Relaxed surfaces of GaRhMo6 (Pm-3)

Miller indices refer to the conventional cell with roughly a = 4.9 Å. A slab's termination, or an adsorbate's site, needn't be the most stable one. Unless it was free, the lattice is the bulk crystal's, which may come from another functional.

A (100) slab with GaRh2 beyond the crystal's formula (Ga3Mo12Rh4), relaxed in r2SCAN:
19
Lattice="4.9481 0 0 0 4.9481 0 0 0 24.4763" pbc="T T F"
Ga 0 0.083 7.209
Mo 2.474 1.407 7.564
Rh 2.474 3.923 7.564
Mo 0 2.547 8.364
Mo 1.207 0.015 9.789
Mo 3.741 0.015 9.789
Rh 2.474 2.567 9.797
Mo 0 2.443 10.954
Ga 0 0 12.238
Mo 2.474 1.225 12.173
Mo 2.474 3.723 12.304
Mo 0 2.505 13.522
Rh 2.474 2.381 14.68
Mo 1.207 4.933 14.687
Mo 3.741 4.933 14.687
Mo 0 2.401 16.113
Rh 2.474 1.025 16.912
Mo 2.474 3.541 16.912
Ga 0 4.865 17.268

A (100) slab with Ga6 beyond the crystal's formula (Ga10Mo24Rh4), relaxed in r2SCAN:
38
Lattice="4.9481 0 0 0 9.8963 0 0 0 24.4763" pbc="T T F"
Ga 0 4.972 7.266
Ga 0 9.872 7.266
Mo 1.211 7.422 7.494
Mo 3.737 7.422 7.494
Ga 1.248 2.474 7.576
Ga 3.701 2.474 7.576
Mo 2.474 4.986 8.396
Mo 2.474 9.859 8.396
Mo 0 1.214 9.811
Rh 2.474 2.474 9.845
Mo 0 3.734 9.811
Mo 0 6.172 9.797
Rh 2.474 7.422 9.774
Mo 0 8.673 9.797
Mo 2.474 4.959 10.966
Mo 2.474 9.885 10.966
Ga 0 0 12.238
Mo 1.216 2.474 12.233
Mo 3.732 2.474 12.233
Ga 0 4.948 12.238
Mo 1.216 7.422 12.244
Mo 3.732 7.422 12.244
Mo 2.474 0.011 13.51
Mo 2.474 4.937 13.51
Rh 2.474 7.422 14.631
Mo 0 1.224 14.679
Rh 2.474 2.474 14.702
Mo 0 3.725 14.679
Mo 0 6.162 14.665
Mo 0 8.683 14.665
Mo 2.474 0.038 16.081
Mo 2.474 4.91 16.081
Ga 1.248 7.422 16.901
Ga 3.701 7.422 16.901
Mo 1.211 2.474 16.982
Mo 3.737 2.474 16.982
Ga 0 0.024 17.211
Ga 0 4.924 17.211

A (100) slab with Ga3Mo4Rh7 beyond the crystal's formula (Ga6Mo22Rh10), relaxed in r2SCAN:
38
Lattice="4.9481 0 0 0 9.8963 0 0 0 24.4763" pbc="T T F"
Ga 0.064 0.006 7.209
Ga 0.064 4.943 7.209
Rh 1.272 2.474 7.627
Rh 3.816 2.474 7.603
Mo 1.33 7.422 7.635
Rh 3.858 7.422 7.576
Mo 2.534 0.095 8.371
Mo 2.534 4.853 8.371
Mo 0.046 1.195 9.761
Rh 2.552 2.474 9.825
Mo 0.046 3.753 9.761
Mo 4.933 6.153 9.785
Rh 2.514 7.422 9.811
Mo 4.933 8.692 9.785
Mo 2.453 4.969 10.946
Mo 2.453 9.875 10.946
Ga 0 0 12.238
Mo 1.219 2.474 12.196
Ga 0 4.948 12.238
Mo 1.222 7.422 12.209
Mo 3.726 2.474 12.267
Mo 3.729 7.422 12.28
Mo 2.495 0.021 13.531
Mo 2.495 4.927 13.531
Mo 0.016 1.205 14.692
Rh 2.434 2.474 14.665
Mo 0.016 3.743 14.692
Mo 4.902 6.144 14.715
Rh 2.396 7.422 14.651
Mo 4.902 8.701 14.715
Mo 2.414 5.043 16.105
Mo 2.414 9.801 16.105
Mo 3.618 2.474 16.842
Rh 3.677 7.422 16.849
Rh 1.09 2.474 16.9
Rh 1.132 7.422 16.874
Ga 4.884 4.954 17.267
Ga 4.884 9.891 17.267

A (100) slab with Ga2Mo4Rh5 beyond the crystal's formula (Ga3Mo10Rh6), relaxed in r2SCAN:
19
Lattice="4.9481 0 0 0 4.9481 0 0 0 24.4763" pbc="T T F"
Ga 0 0 7.213
Rh 2.474 1.209 7.624
Rh 2.474 3.739 7.624
Mo 0 2.474 8.393
Mo 1.197 0 9.763
Mo 3.752 0 9.763
Rh 2.474 2.474 9.826
Mo 0 2.474 10.941
Ga 0 0 12.238
Mo 2.474 1.226 12.238
Mo 2.474 3.722 12.238
Mo 0 2.474 13.535
Rh 2.474 2.474 14.65
Mo 1.197 0 14.713
Mo 3.752 0 14.713
Mo 0 2.474 16.083
Rh 2.474 1.209 16.852
Rh 2.474 3.739 16.852
Ga 0 0 17.263

A (100) slab with Ga2Mo2Rh2 beyond the crystal's formula (Ga6Mo26Rh6), relaxed in r2SCAN:
38
Lattice="4.9481 0 0 0 9.8963 0 0 0 24.4763" pbc="T T F"
Ga 0.026 0.012 7.206
Ga 0.026 4.936 7.206
Mo 1.291 7.422 7.503
Mo 3.778 7.422 7.451
Mo 1.334 2.474 7.595
Rh 3.847 2.474 7.563
Mo 2.504 0.024 8.382
Mo 2.504 4.925 8.382
Mo 4.935 1.211 9.779
Rh 2.54 2.474 9.831
Mo 4.935 3.737 9.779
Mo 0.026 6.152 9.778
Rh 2.534 7.422 9.761
Mo 0.026 8.692 9.778
Mo 2.455 4.967 10.961
Mo 2.455 9.877 10.961
Ga 0 0 12.238
Mo 1.219 2.474 12.221
Ga 0 4.948 12.238
Mo 1.22 7.422 12.188
Mo 3.728 2.474 12.288
Mo 3.729 7.422 12.255
Mo 2.493 0.019 13.516
Mo 2.493 4.929 13.516
Rh 2.409 7.422 14.645
Mo 4.922 1.204 14.698
Rh 2.414 2.474 14.715
Mo 4.922 3.744 14.698
Mo 0.013 6.159 14.697
Mo 0.013 8.685 14.697
Mo 2.444 4.972 16.094
Mo 2.444 9.873 16.094
Rh 1.101 7.422 16.913
Mo 3.614 7.422 16.881
Mo 1.17 2.474 17.025
Mo 3.657 2.474 16.973
Ga 4.922 4.961 17.27
Ga 4.922 9.884 17.27

A (100) slab with Ga5Mo4Rh2 beyond the crystal's formula (Ga6Mo10Rh3), relaxed in r2SCAN:
19
Lattice="4.9481 0 0 0 4.9481 0 0 0 24.4763" pbc="T T F"
Ga 1.251 0 7.425
Ga 3.697 0 7.425
Rh 2.474 2.474 7.411
Mo 0 2.474 8.528
Ga 0 0 9.799
Mo 2.474 1.225 9.82
Mo 2.474 3.723 9.82
Mo 0 2.474 10.912
Mo 1.218 0 12.238
Mo 3.73 0 12.238
Rh 2.474 2.474 12.238
Mo 0 2.474 13.565
Ga 0 0 14.678
Mo 2.474 1.225 14.656
Mo 2.474 3.723 14.656
Mo 0 2.474 15.949
Ga 1.251 0 17.052
Ga 3.697 0 17.052
Rh 2.474 2.474 17.065

A (100) slab with Ga6Mo4Rh beyond the crystal's formula (Ga7Mo10Rh2), relaxed in r2SCAN:
19
Lattice="4.9481 0 0 0 4.9481 0 0 0 24.4763" pbc="T T F"
Ga 0 0 7.314
Ga 2.474 1.25 7.584
Ga 2.474 3.698 7.584
Mo 0 2.474 8.404
Mo 1.246 0 9.83
Mo 3.702 0 9.83
Rh 2.474 2.474 9.86
Mo 0 2.474 10.958
Ga 0 0 12.238
Mo 2.474 1.218 12.238
Mo 2.474 3.73 12.238
Mo 0 2.474 13.518
Mo 1.246 0 14.646
Mo 3.702 0 14.646
Rh 2.474 2.474 14.617
Mo 0 2.474 16.073
Ga 2.474 1.25 16.892
Ga 2.474 3.698 16.892
Ga 0 0 17.162

A (100) slab with Ga9Mo4Rh beyond the crystal's formula (Ga12Mo22Rh4), relaxed in r2SCAN:
38
Lattice="6.9977 0 0 0 6.9977 0 0 0 24.4763" pbc="T T F"
Ga 6.955 0.019 7.297
Ga 3.518 3.456 7.297
Ga 0.889 4.388 7.425
Ga 4.322 0.823 7.454
Mo 6.089 2.591 7.686
Ga 2.631 6.13 7.653
Mo 1.648 1.796 8.369
Mo 5.295 5.147 8.369
Rh 3.54 0.041 9.841
Mo 6.129 0.886 9.803
Mo 4.385 2.63 9.803
Rh 0.084 3.583 9.82
Mo 2.639 4.363 9.816
Mo 0.864 6.138 9.816
Mo 1.729 1.731 10.949
Mo 5.229 5.228 10.949
Ga 0 0 12.238
Mo 6.102 2.603 12.179
Ga 3.499 3.499 12.238
Mo 2.607 6.106 12.204
Mo 4.39 0.891 12.272
Mo 0.896 4.395 12.298
Mo 1.768 1.77 13.527
Mo 5.269 5.267 13.527
Rh 3.458 6.956 14.635
Mo 6.133 0.86 14.66
Mo 4.359 2.634 14.66
Rh 6.914 3.415 14.656
Mo 2.613 4.367 14.673
Mo 0.868 6.112 14.673
Mo 1.703 1.851 16.107
Mo 5.35 5.202 16.107
Ga 4.367 0.868 16.823
Mo 0.908 4.407 16.79
Ga 2.676 6.175 17.022
Ga 6.109 2.61 17.052
Ga 3.48 3.542 17.179
Ga 0.043 6.978 17.179

A (100) slab with Ga4Mo2 beyond the crystal's formula (Ga8Mo26Rh4), relaxed in r2SCAN:
38
Lattice="6.9977 0 0 0 6.9977 0 0 0 24.4763" pbc="T T F"
Ga 0.008 0.024 7.228
Ga 3.523 3.507 7.228
Mo 0.867 4.366 7.395
Ga 4.368 0.869 7.452
Mo 6.198 2.699 7.563
Mo 2.527 6.025 7.645
Mo 1.727 1.752 8.379
Mo 5.251 5.226 8.379
Rh 3.57 0.071 9.799
Mo 6.133 0.872 9.808
Mo 4.371 2.634 9.808
Rh 0.04 3.539 9.789
Mo 2.647 4.355 9.773
Mo 0.856 6.146 9.773
Mo 1.735 1.728 10.957
Mo 5.227 5.234 10.957
Ga 0 0 12.238
Mo 6.102 2.603 12.197
Ga 3.499 3.499 12.238
Mo 2.611 6.11 12.191
Mo 4.387 0.888 12.285
Mo 0.896 4.395 12.279
Mo 1.771 1.764 13.519
Mo 5.263 5.27 13.519
Mo 6.142 0.852 14.703
Mo 4.351 2.643 14.703
Rh 6.958 3.459 14.687
Mo 2.627 4.364 14.668
Mo 0.865 6.126 14.668
Rh 3.428 6.927 14.677
Mo 1.747 1.771 16.098
Mo 5.27 5.245 16.098
Mo 4.471 0.972 16.832
Mo 0.8 4.299 16.914
Ga 2.63 6.129 17.024
Mo 6.131 2.632 17.082
Ga 3.475 3.491 17.248
Ga 6.99 6.974 17.248

A (100) slab with GaMo2 beyond the crystal's formula (Ga3Mo14Rh2), relaxed in r2SCAN:
19
Lattice="4.9481 0 0 0 4.9481 0 0 0 24.4763" pbc="T T F"
Ga 0 0 7.201
Mo 2.474 1.245 7.496
Mo 2.474 3.703 7.496
Mo 0 2.474 8.378
Mo 1.212 0 9.784
Mo 3.736 0 9.784
Rh 2.474 2.474 9.791
Mo 0 2.474 10.965
Ga 0 0 12.238
Mo 2.474 1.217 12.238
Mo 2.474 3.731 12.238
Mo 0 2.474 13.512
Mo 1.212 0 14.692
Mo 3.736 0 14.692
Rh 2.474 2.474 14.686
Mo 0 2.474 16.098
Mo 2.474 1.245 16.981
Mo 2.474 3.703 16.981
Ga 0 0 17.275
